Relaxed structures: Pnnm FeAs2(101) on I4/mmm Sr3Ti2O7(001)

2 cells of FeAs2(101) on 5 of Sr3Ti2O7(001), with [11-1] along [2-10]; the film is strained by +3.5% and +3.1% in the plane and −1.1% along its normal. The learned potential PET-MAD placed the film on the substrate, for up to three pairs of terminations. DFT then relaxed up to 6 Å on each side of the interface, with the rest of the substrate held and the rest of the film rigid, and the same atoms of each slab alone.

The interface (72 As, 36 Fe, 70 O, 30 Sr and 20 Ti atoms), relaxed in r2SCAN+rVV10:
228
Lattice="3.896 7.7921 0 -7.7921 3.896 0 0 0 56" pbc="T T F"
O -3.9 3.893 7.488
O -0.004 3.893 7.488
O -3.9 7.789 7.488
O -0.004 7.789 7.488
O 3.892 7.789 7.488
Sr -1.94 1.952 7.689
Sr -5.836 5.848 7.689
Sr -1.94 5.848 7.689
Sr 1.956 5.848 7.689
Sr -1.94 9.744 7.689
O -0.001 1.946 9.437
Ti -7.787 3.898 9.397
O -5.845 3.894 9.437
Ti -3.891 3.898 9.397
O -1.949 3.894 9.437
Ti 0.005 3.898 9.397
O 1.947 3.894 9.437
O -3.897 5.842 9.437
O -0.001 5.842 9.437
Ti -3.891 7.794 9.397
O -1.949 7.79 9.437
Ti 0.005 7.794 9.397
O 1.947 7.79 9.437
O -3.897 9.738 9.437
O -0.001 9.738 9.437
Sr -1.943 1.949 11.419
O -3.898 3.894 11.405
O -0.002 3.894 11.405
Sr -5.839 5.845 11.419
Sr -1.943 5.845 11.419
Sr 1.953 5.845 11.419
O -3.898 7.79 11.405
O -0.002 7.79 11.405
O 3.894 7.79 11.405
Sr -1.943 9.741 11.419
O -3.896 1.948 13.345
O 0 1.948 13.345
O -5.844 3.896 13.345
O -1.948 3.896 13.345
O 1.948 3.896 13.345
O -3.896 5.844 13.345
O 0 5.844 13.345
O -1.948 7.792 13.345
O 1.948 7.792 13.345
O -3.896 9.74 13.345
Ti 0 0 13.374
Ti -3.896 3.896 13.374
Ti 0 3.896 13.374
Ti -3.896 7.792 13.374
Ti 0 7.792 13.374
Sr -1.948 1.948 15.142
Sr -5.844 5.844 15.142
Sr -1.948 5.844 15.142
Sr 1.948 5.844 15.142
Sr -1.948 9.74 15.142
O 0 0 15.331
O -3.896 3.896 15.331
O 0 3.896 15.331
O -3.896 7.792 15.331
O 0 7.792 15.331
O -1.948 1.948 17.617
O -5.844 5.844 17.617
O -1.948 5.844 17.617
O 1.948 5.844 17.617
O -1.948 9.74 17.617
Sr 0 0 17.806
Sr -3.896 3.896 17.806
Sr 0 3.896 17.806
Sr -3.896 7.792 17.806
Sr 0 7.792 17.806
O -3.896 1.948 19.603
Ti -1.948 1.948 19.574
O 0 1.948 19.603
O -5.844 3.896 19.603
O -1.948 3.896 19.603
O 1.948 3.896 19.603
Ti -5.844 5.844 19.574
O -3.896 5.844 19.603
Ti -1.948 5.844 19.574
O 0 5.844 19.603
Ti 1.948 5.844 19.574
O -1.948 7.792 19.603
O 1.948 7.792 19.603
O -3.896 9.74 19.603
Ti -1.948 9.74 19.574
O -1.943 1.939 21.521
O -5.808 5.879 21.523
O -1.991 9.703 21.52
Sr -0.008 3.82 21.563
Sr -7.758 3.924 21.557
Sr -3.937 3.868 21.557
O 1.904 5.844 21.601
O -1.904 5.854 21.593
Sr -3.898 7.793 21.572
Sr 0.002 7.868 21.563
O 0.002 1.943 23.446
O -3.896 1.956 23.439
O -5.851 3.899 23.433
Ti -1.933 5.859 23.449
O -1.937 3.932 23.542
O 1.929 3.915 23.535
Ti 1.924 5.83 23.46
O -3.856 5.866 23.547
O -1.938 7.77 23.545
Ti -1.955 1.95 23.58
Ti -5.852 5.854 23.576
O 1.931 7.753 23.578
O -3.948 9.723 23.576
Ti -1.951 9.733 23.583
O -0.008 5.848 23.663
Sr -3.902 3.919 25.248
Sr -7.77 3.909 25.261
O -1.933 1.96 25.391
Sr -0.021 3.843 25.422
O -5.859 5.822 25.408
Sr -3.912 7.777 25.444
Sr -0.005 7.848 25.426
O -1.913 9.762 25.389
O 1.887 5.696 25.799
O -1.977 5.912 25.794
As 1.721 5.699 27.725
As -1.706 5.839 27.714
As -4.178 3.593 28.166
As -7.505 3.893 28.216
Fe -1.855 3.528 28.42
Fe 0.124 7.342 28.416
Fe -5.675 5.37 28.458
Fe -3.773 9.442 28.479
As -1.987 1.096 28.638
As 0.516 3.362 28.576
As -3.908 6.958 28.622
As -1.413 9.188 28.675
As -2.75 4.11 30.428
As -0.246 6.321 30.38
As -6.125 4.41 30.48
As -4.734 9.901 30.456
Fe -0.333 3.978 30.781
Fe -4.239 5.963 30.804
Fe 1.596 7.88 30.845
Fe -2.285 9.802 30.855
As -2.427 7.426 31.248
As -5.797 7.757 31.24
As -0.499 1.59 31.26
As -3.839 1.924 31.276
As -1.411 4.515 32.871
As -4.769 4.87 32.874
As 1.075 6.818 32.874
As -3.359 10.359 32.871
Fe -0.972 0.529 33.313
Fe -4.867 2.476 33.314
Fe 0.977 4.424 33.314
Fe -2.92 6.373 33.313
As 0.881 2.027 33.749
As -1.067 7.871 33.749
As -2.476 2.396 33.754
As -4.424 8.24 33.754
As -5.912 3.015 35.355
As -0.068 4.963 35.355
As -3.426 5.318 35.358
As 2.418 7.266 35.358
Fe 0.371 0.977 35.797
Fe -3.524 2.924 35.798
Fe 2.32 4.872 35.798
Fe -1.577 6.821 35.797
As -1.132 2.844 36.239
As -5.567 6.371 36.234
As 0.277 8.319 36.234
As -3.08 8.688 36.239
As -4.568 3.462 37.84
As 1.276 5.41 37.84
As -2.082 5.766 37.842
As 3.762 7.714 37.842
Fe -2.18 3.371 38.282
Fe -6.077 5.32 38.282
Fe -0.233 7.269 38.282
Fe -4.129 9.216 38.282
As 0.211 3.292 38.723
As -4.224 6.819 38.718
As 1.62 8.767 38.718
As -1.737 9.136 38.723
As -3.225 3.91 40.324
As -6.583 4.266 40.327
As 2.619 5.858 40.324
As -0.739 6.213 40.327
Fe -0.837 3.819 40.767
Fe -4.734 5.768 40.766
Fe 1.11 7.716 40.766
Fe -2.785 9.663 40.767
As -0.932 1.423 41.203
As 1.555 3.74 41.207
As -2.88 7.267 41.203
As -0.393 9.584 41.207
As -1.881 4.358 42.808
As -5.239 4.713 42.811
As 0.605 6.661 42.811
As -3.829 10.202 42.808
Fe 0.506 4.267 43.251
Fe -3.39 6.216 43.25
Fe 2.454 8.164 43.25
Fe -1.442 10.111 43.251
As 0.411 1.871 43.687
As -2.946 2.239 43.692
As -1.537 7.715 43.687
As -4.894 8.083 43.692
As -0.527 4.822 45.311
As -3.886 5.156 45.313
As 1.958 7.104 45.313
As -2.475 10.666 45.311
Fe -0.13 0.79 45.704
Fe -4.037 2.777 45.703
Fe 1.808 4.725 45.703
Fe -2.078 6.634 45.704
As -1.614 2.667 46.132
As -6.052 6.226 46.128
As -0.207 8.174 46.128
As -3.562 8.512 46.132
As -4.913 3.353 47.975
As 0.931 5.301 47.975
As -2.432 5.65 47.972
As 3.412 7.598 47.972
Fe -2.523 3.161 48.157
Fe -6.479 5.29 48.156
Fe -0.635 7.238 48.156
Fe -4.471 9.005 48.157
As -0.212 3.083 48.55
As -4.674 6.742 48.549
As 1.17 8.689 48.549
As -2.16 8.927 48.55

The strained slab of Pnnm FeAs2(101) alone (72 As and 36 Fe atoms), relaxed in r2SCAN+rVV10:
108
Lattice="3.896 7.7921 0 -7.7921 3.896 0 0 0 33.6" pbc="T T F"
As -4.161 3.666 6.558
As -7.484 3.897 6.559
As 1.683 5.614 6.558
As -1.639 5.846 6.559
Fe -1.83 3.584 6.974
Fe -5.668 5.361 6.973
Fe 0.176 7.31 6.974
Fe -3.778 9.428 6.974
As -1.944 1.096 7.146
As 0.538 3.387 7.147
As -3.893 6.939 7.145
As -1.41 9.231 7.147
As -2.833 4.059 8.953
As -6.185 4.379 8.954
As -0.34 6.328 8.954
As -4.781 9.903 8.954
Fe -0.407 3.948 9.347
Fe -4.311 5.925 9.347
Fe 1.533 7.873 9.347
Fe -2.354 9.792 9.347
As -0.553 1.57 9.764
As -2.502 7.413 9.764
As -5.856 7.738 9.767
As -0.012 9.686 9.768
As -1.462 4.498 11.392
As -4.82 4.854 11.395
As 1.024 6.801 11.395
As -3.41 10.342 11.392
Fe -1.023 0.512 11.834
Fe -4.918 2.459 11.835
Fe 0.926 4.407 11.835
Fe -2.971 6.356 11.834
As 0.83 2.011 12.271
As -2.526 2.38 12.275
As -1.118 7.855 12.271
As -4.474 8.224 12.275
As -5.963 2.998 13.877
As -0.119 4.946 13.877
As -3.477 5.301 13.879
As 2.367 7.249 13.879
Fe 0.321 0.96 14.318
Fe -3.575 2.907 14.319
Fe 2.269 4.855 14.319
Fe -1.627 6.804 14.318
As -1.183 2.827 14.76
As -5.618 6.355 14.755
As 0.226 8.303 14.755
As -3.131 8.671 14.76
As -4.619 3.446 16.361
As 1.225 5.394 16.361
As -2.133 5.749 16.364
As 3.711 7.697 16.364
Fe -2.231 3.355 16.804
Fe -6.128 5.304 16.803
Fe -0.284 7.252 16.803
Fe -4.179 9.199 16.804
As 0.161 3.275 17.244
As -4.275 6.803 17.239
As 1.569 8.751 17.239
As -1.788 9.119 17.244
As -3.276 3.894 18.845
As -6.634 4.249 18.848
As 2.568 5.842 18.845
As -0.79 6.197 18.848
Fe -0.888 3.803 19.288
Fe -4.785 5.752 19.287
Fe 1.06 7.7 19.287
Fe -2.836 9.647 19.288
As -0.983 1.406 19.724
As 1.504 3.723 19.729
As -2.931 7.25 19.724
As -0.444 9.567 19.729
As -1.932 4.342 21.33
As -5.29 4.697 21.332
As 0.554 6.645 21.332
As -3.88 10.186 21.33
Fe 0.456 4.251 21.773
Fe -3.441 6.2 21.772
Fe 2.403 8.148 21.772
Fe -1.492 10.095 21.773
As 0.36 1.854 22.208
As -2.997 2.223 22.213
As -1.588 7.698 22.208
As -4.945 8.067 22.213
As -0.578 4.805 23.833
As -3.937 5.139 23.834
As 1.907 7.087 23.834
As -2.526 10.649 23.833
Fe -0.18 0.773 24.225
Fe -4.087 2.76 24.224
Fe 1.757 4.708 24.224
Fe -2.128 6.617 24.225
As -6.102 6.209 24.649
As -0.258 8.157 24.649
As -1.665 2.651 24.653
As -3.613 8.495 24.653
As -4.964 3.337 26.497
As 0.88 5.285 26.497
As -2.483 5.634 26.494
As 3.361 7.582 26.494
Fe -2.574 3.145 26.679
Fe -6.53 5.274 26.677
Fe -0.686 7.222 26.677
Fe -4.522 8.989 26.679
As -0.263 3.066 27.071
As -4.725 6.725 27.071
As 1.119 8.673 27.071
As -2.211 8.91 27.071
